Relaxed crystal structures

NaSn2Sb2 (R-3m), relaxed in r2SCAN+rVV10:
{"group": "R-3m", "cell": {"a": 4.28, "c": 28.565}, "sites": [["Na", "3a", 0, 0, 0], ["Sn", "6c", 0, 0, 0.2067], ["Sb", "6c", 0, 0, 0.4081]]}

CaSn2Sb2 (R-3m), relaxed in r2SCAN+rVV10:
{"group": "R-3m", "cell": {"a": 4.416, "c": 26.992}, "sites": [["Ca", "3a", 0, 0, 0], ["Sn", "6c", 0, 0, 0.2059], ["Sb", "6c", 0, 0, 0.4056]]}

NaSn2Sb2 (C2/m), relaxed in r2SCAN+rVV10:
{"group": "C2/m", "cell": {"a": 7.347, "b": 4.306, "c": 9.915, "beta": 105.08}, "sites": [["Na", "2a", 0, 0, 0], ["Sn", "4i", 0.1951, 0, 0.6206], ["Sb", "4i", 0.4138, 0, 0.2244]]}

KSn2Sb2 (R-3m), relaxed in r2SCAN+rVV10:
{"group": "R-3m", "cell": {"a": 4.318, "c": 30.807}, "sites": [["K", "3a", 0, 0, 0], ["Sn", "6c", 0, 0, 0.2041], ["Sb", "6c", 0, 0, 0.4154]]}

KSn2Sb2 (C2/m), relaxed in r2SCAN+rVV10:
{"group": "C2/m", "cell": {"a": 7.401, "b": 4.377, "c": 10.647, "beta": 104.64}, "sites": [["K", "2a", 0, 0, 0], ["Sn", "4i", 0.1824, 0, 0.6146], ["Sb", "4i", 0.4284, 0, 0.2454]]}

KSn2Sb2 (R-3m), relaxed in rev-vdW-DF2:
{"group": "R-3m", "cell": {"a": 4.344, "c": 30.993}, "sites": [["K", "3a", 0, 0, 0], ["Sn", "6c", 0, 0, 0.2041], ["Sb", "6c", 0, 0, 0.4147]]}

KSn2Sb2 (C2/m), relaxed in r2SCAN+rVV10:
{"group": "C2/m", "cell": {"a": 7.707, "b": 4.191, "c": 10.571, "beta": 103.12}, "sites": [["K", "2a", 0, 0, 0], ["Sn", "4i", 0.2358, 0, 0.6126], ["Sb", "4i", 0.3976, 0, 0.2463]]}

RbSn2As2 (R-3m), relaxed in r2SCAN+rVV10:
{"group": "R-3m", "cell": {"a": 4.073, "c": 30.374}, "sites": [["Rb", "3a", 0, 0, 0], ["Sn", "6c", 0, 0, 0.2068], ["As", "6c", 0, 0, 0.4165]]}

RbSn2As2 (C2/m), relaxed in r2SCAN+rVV10:
{"group": "C2/m", "cell": {"a": 7.21, "b": 3.994, "c": 10.36, "beta": 102.23}, "sites": [["Rb", "2a", 0, 0, 0], ["Sn", "4i", 0.2339, 0, 0.6207], ["As", "4i", 0.3997, 0, 0.2497]]}

KSn2Sb2 (C2/m), relaxed in r2SCAN+rVV10:
{"group": "C2/m", "cell": {"a": 7.688, "b": 4.182, "c": 10.815, "beta": 106.61}, "sites": [["K", "2a", 0, 0, 0], ["Sn", "4i", 0.1555, 0, 0.3893], ["Sb", "4i", 0.4211, 0, 0.2478]]}

RbSn2As2 (C2/m), relaxed in r2SCAN+rVV10:
{"group": "C2/m", "cell": {"a": 7.183, "b": 3.976, "c": 10.667, "beta": 105.83}, "sites": [["Rb", "2a", 0, 0, 0], ["Sn", "4i", 0.1506, 0, 0.3824], ["As", "4i", 0.4247, 0, 0.2527]]}

RbSn2As2 (P-3m1), relaxed in r2SCAN+rVV10:
{"group": "P-3m1", "cell": {"a": 4.094, "c": 20.896}, "sites": [["Rb", "2d", "1/3", "2/3", 0.738], ["Sn", "2c", 0, 0, 0.0755], ["Sn", "2d", "1/3", "2/3", 0.4422], ["As", "2d", "1/3", "2/3", 0.1371], ["As", "2c", 0, 0, 0.3791]]}

NaSn2Sb2 (R-3m), relaxed in r2SCAN:
{"group": "R-3m", "cell": {"a": 4.304, "c": 28.93}, "sites": [["Na", "3a", 0, 0, 0], ["Sn", "6c", 0, 0, 0.2072], ["Sb", "6c", 0, 0, 0.4086]]}

NaSn2Sb2 (C2/m), relaxed in r2SCAN:
{"group": "C2/m", "cell": {"a": 7.618, "b": 4.192, "c": 9.989, "beta": 102.75}, "sites": [["Na", "2a", 0, 0, 0], ["Sn", "4i", 0.2375, 0, 0.6218], ["Sb", "4i", 0.3946, 0, 0.226]]}
